Relaxed structures: Pcca BiGaO3(010) on R-3c Ga2O3(01-12)

1 cell of BiGaO3(010) on 2 of Ga2O3(01-12), with [100] along [01-1-1]; the film is strained by +0.9% and −1.7% in the plane and +0.5% along its normal. The learned potential PET-MAD placed the film on the substrate, for up to three pairs of terminations. DFT then relaxed up to 6 Å on each side of the interface, with the rest of the substrate held and the rest of the film rigid, and the same atoms of each slab alone.

The interface (16 Bi, 56 Ga and 108 O atoms), relaxed in r2SCAN+rVV10:
180
Lattice="0 5.3197 0 -9.971 0 0 0 0 51.2" pbc="T T F"
O -8.208 0.865 6.526
O -3.223 0.865 6.526
O -9.237 3.525 6.527
O -4.252 3.525 6.527
Ga -7.651 2.64 6.952
Ga -2.666 2.64 6.952
Ga -9.793 5.299 6.951
Ga -4.808 5.299 6.951
O -5.942 1.434 7.516
O -0.957 1.434 7.516
O -6.517 4.095 7.515
O -1.532 4.095 7.515
Ga -7.432 0.275 8.327
Ga -2.447 0.275 8.327
Ga -5.028 2.933 8.327
Ga -0.043 2.933 8.327
O -8.258 2.186 8.759
O -3.272 2.186 8.759
O -9.186 4.846 8.758
O -4.201 4.846 8.758
O -6.71 0.429 10.112
O -1.725 0.429 10.112
O -5.751 3.087 10.112
O -0.766 3.087 10.112
Ga -7.48 2.326 10.484
Ga -2.495 2.326 10.484
Ga -9.968 4.985 10.482
Ga -4.983 4.985 10.482
O -8.991 1.133 11.24
O -4.005 1.133 11.24
O -8.458 3.793 11.24
O -3.473 3.793 11.24
Ga -4.986 2.605 12.005
Ga 0 2.605 12.005
Ga -7.478 5.265 12.005
Ga -2.493 5.265 12.005
O -6.722 1.842 12.342
O -1.736 1.842 12.342
O -5.742 4.502 12.342
O -0.756 4.502 12.342
O -8.235 0.101 13.77
O -3.249 0.101 13.77
O -9.215 2.76 13.77
O -4.229 2.76 13.77
Ga -7.478 1.997 14.107
Ga -2.493 1.997 14.107
Ga -4.986 4.657 14.107
Ga 0 4.657 14.107
O -5.966 0.809 14.871
O -0.98 0.809 14.871
O -6.498 3.469 14.871
O -1.513 3.469 14.871
Ga -4.986 2.281 15.636
Ga 0 2.281 15.636
Ga -7.478 4.941 15.636
Ga -2.493 4.941 15.636
O -8.235 1.518 15.973
O -3.249 1.518 15.973
O -9.215 4.178 15.973
O -4.229 4.178 15.973
O -5.742 2.437 17.401
O -0.756 2.437 17.401
O -6.722 5.097 17.401
O -1.736 5.097 17.401
Ga -7.478 1.674 17.738
Ga -2.493 1.674 17.738
Ga -4.986 4.333 17.738
Ga 0 4.333 17.738
O -8.993 0.483 18.478
O -4.006 0.484 18.478
O -8.459 3.142 18.482
O -3.472 3.144 18.479
Ga -4.989 1.956 19.235
Ga -0.002 1.954 19.235
Ga -7.484 4.599 19.261
Ga -2.493 4.597 19.256
O -6.712 1.195 19.608
O -1.724 1.193 19.609
O -5.746 3.861 19.639
O -0.759 3.855 19.642
O -9.215 2.063 20.956
O -4.229 2.075 20.95
O -8.229 4.752 20.992
O -3.236 4.761 20.986
Ga -2.503 1.303 21.349
Ga -7.474 1.297 21.356
Ga -9.963 4.044 21.409
Ga -4.985 4.075 21.401
O -6.561 2.804 22.234
O -1.577 2.788 22.246
O -5.979 0.181 22.253
O -0.999 0.159 22.258
Ga -9.885 1.683 22.739
Ga -4.905 1.721 22.741
Ga -2.604 4.278 23.025
O -8.278 0.781 23.138
O -3.328 0.785 23.134
O -4.268 3.463 23.131
Ga -7.591 4.286 23.057
O -9.254 3.423 23.152
Bi -2.111 1.453 24.919
Bi -7.152 1.744 24.916
O -7.241 3.996 25.05
O -2.209 4.583 25.096
O -3.981 1.971 25.549
O -9.028 1.308 25.586
O -6.242 0.873 26.757
Ga -7.025 4.533 26.841
O -1.304 2.297 26.887
Ga -2.031 3.986 26.868
Ga -9.726 1.216 27.243
Ga -4.734 2.005 27.188
O -6.019 3.294 27.739
O -1.011 5.205 27.782
O -3.341 3.354 28.086
O -8.298 5.204 28.078
O -3.994 0.779 28.393
O -8.971 2.448 28.428
Bi -2.34 1.601 29.436
Bi -7.309 1.635 29.464
Bi -9.617 4.224 29.604
Bi -4.635 4.326 29.601
O -8.848 0.793 30.725
O -3.891 2.43 30.703
O -7.836 3.467 30.701
O -2.878 5.101 30.725
O -5.862 0.288 31.382
O -0.88 2.943 31.38
Ga -9.754 1.614 32.107
Ga -4.769 1.617 32.106
Ga -6.959 4.28 32.104
Ga -1.973 4.277 32.105
O -0.877 0.285 32.831
O -5.863 2.95 32.833
O -3.863 0.795 33.486
O -8.88 2.425 33.512
O -2.855 3.464 33.505
O -7.865 5.1 33.485
Bi -7.223 1.613 34.692
Bi -2.238 1.613 34.693
Bi -9.492 4.284 34.689
Bi -4.505 4.283 34.688
O -8.848 0.793 35.896
O -3.891 2.43 35.874
O -7.836 3.467 35.872
O -2.878 5.101 35.896
O -5.862 0.288 36.553
O -0.88 2.943 36.551
Ga -9.754 1.614 37.278
Ga -4.769 1.617 37.277
Ga -6.959 4.28 37.275
Ga -1.973 4.277 37.276
O -0.877 0.285 38.002
O -5.863 2.95 38.004
O -3.863 0.795 38.657
O -8.88 2.425 38.683
O -2.855 3.464 38.676
O -7.865 5.1 38.656
Bi -7.185 1.642 39.856
Bi -2.194 1.592 39.855
Bi -9.453 4.29 39.867
Bi -4.461 4.269 39.866
O -8.782 0.814 41.083
O -3.807 2.416 41.068
O -7.82 3.469 41.094
O -2.836 5.085 41.103
O -5.96 0.493 41.62
O -0.974 2.743 41.624
Ga -1.964 4.115 42.402
Ga -6.953 4.441 42.396
Ga -9.761 1.579 42.462
Ga -4.777 1.658 42.455
O -5.536 3.32 42.999
O -0.553 5.238 43.008
O -4.259 0.832 43.975
O -9.244 2.405 43.981
O -2.701 3.571 43.958
O -7.684 4.981 43.956
Bi -4.502 4.237 44.658
Bi -9.482 4.321 44.663

The strained slab of Pcca BiGaO3(010) alone (16 Bi, 16 Ga and 48 O atoms), relaxed in r2SCAN+rVV10:
80
Lattice="0 5.3197 0 -9.971 0 0 0 0 33.6" pbc="T T F"
Bi -7.229 1.57 6.846
Bi -2.235 1.665 6.851
O -9.028 0.915 7.547
O -4.035 2.323 7.546
O -7.464 3.487 7.516
O -2.475 5.067 7.519
O -6.179 0.651 8.485
O -1.193 2.583 8.495
Ga -1.973 4.239 9.042
Ga -6.959 4.316 9.037
Ga -9.758 1.445 9.111
Ga -4.775 1.787 9.104
O -0.804 0.092 9.881
O -5.791 3.141 9.876
O -3.894 0.795 10.378
O -8.884 2.437 10.392
O -2.962 3.458 10.402
O -7.957 5.104 10.387
Bi -7.263 1.607 11.621
Bi -2.286 1.627 11.621
Bi -9.527 4.254 11.642
Bi -4.546 4.304 11.642
O -8.848 0.793 12.834
O -3.892 2.43 12.811
O -7.836 3.467 12.809
O -2.878 5.101 12.833
O -5.862 0.288 13.49
O -0.88 2.944 13.488
Ga -9.754 1.614 14.215
Ga -4.769 1.618 14.214
Ga -6.959 4.281 14.212
Ga -1.973 4.277 14.214
O -0.877 0.285 14.94
O -5.863 2.95 14.941
O -3.864 0.795 15.594
O -8.88 2.426 15.62
O -2.855 3.464 15.613
O -7.865 5.1 15.594
Bi -7.224 1.613 16.8
Bi -2.239 1.613 16.801
Bi -9.492 4.284 16.797
Bi -4.505 4.283 16.797
O -8.848 0.793 18.005
O -3.892 2.43 17.982
O -7.836 3.467 17.98
O -2.878 5.101 18.004
O -5.862 0.288 18.661
O -0.88 2.944 18.659
Ga -9.754 1.614 19.386
Ga -4.769 1.618 19.385
Ga -6.959 4.281 19.383
Ga -1.973 4.277 19.385
O -0.877 0.285 20.11
O -5.863 2.95 20.112
O -3.864 0.795 20.765
O -8.88 2.426 20.791
O -2.855 3.464 20.784
O -7.865 5.1 20.765
Bi -7.185 1.642 21.964
Bi -2.194 1.592 21.964
Bi -9.454 4.291 21.975
Bi -4.462 4.269 21.974
O -8.783 0.814 23.192
O -3.807 2.417 23.176
O -7.82 3.47 23.203
O -2.837 5.086 23.212
O -5.96 0.493 23.728
O -0.974 2.743 23.732
Ga -1.965 4.116 24.51
Ga -6.954 4.441 24.504
Ga -9.761 1.58 24.57
Ga -4.777 1.659 24.563
O -5.536 3.321 25.107
O -0.553 5.238 25.117
O -4.26 0.833 26.083
O -9.244 2.405 26.09
O -2.702 3.572 26.066
O -7.684 4.981 26.064
Bi -4.502 4.237 26.766
Bi -9.482 4.321 26.771
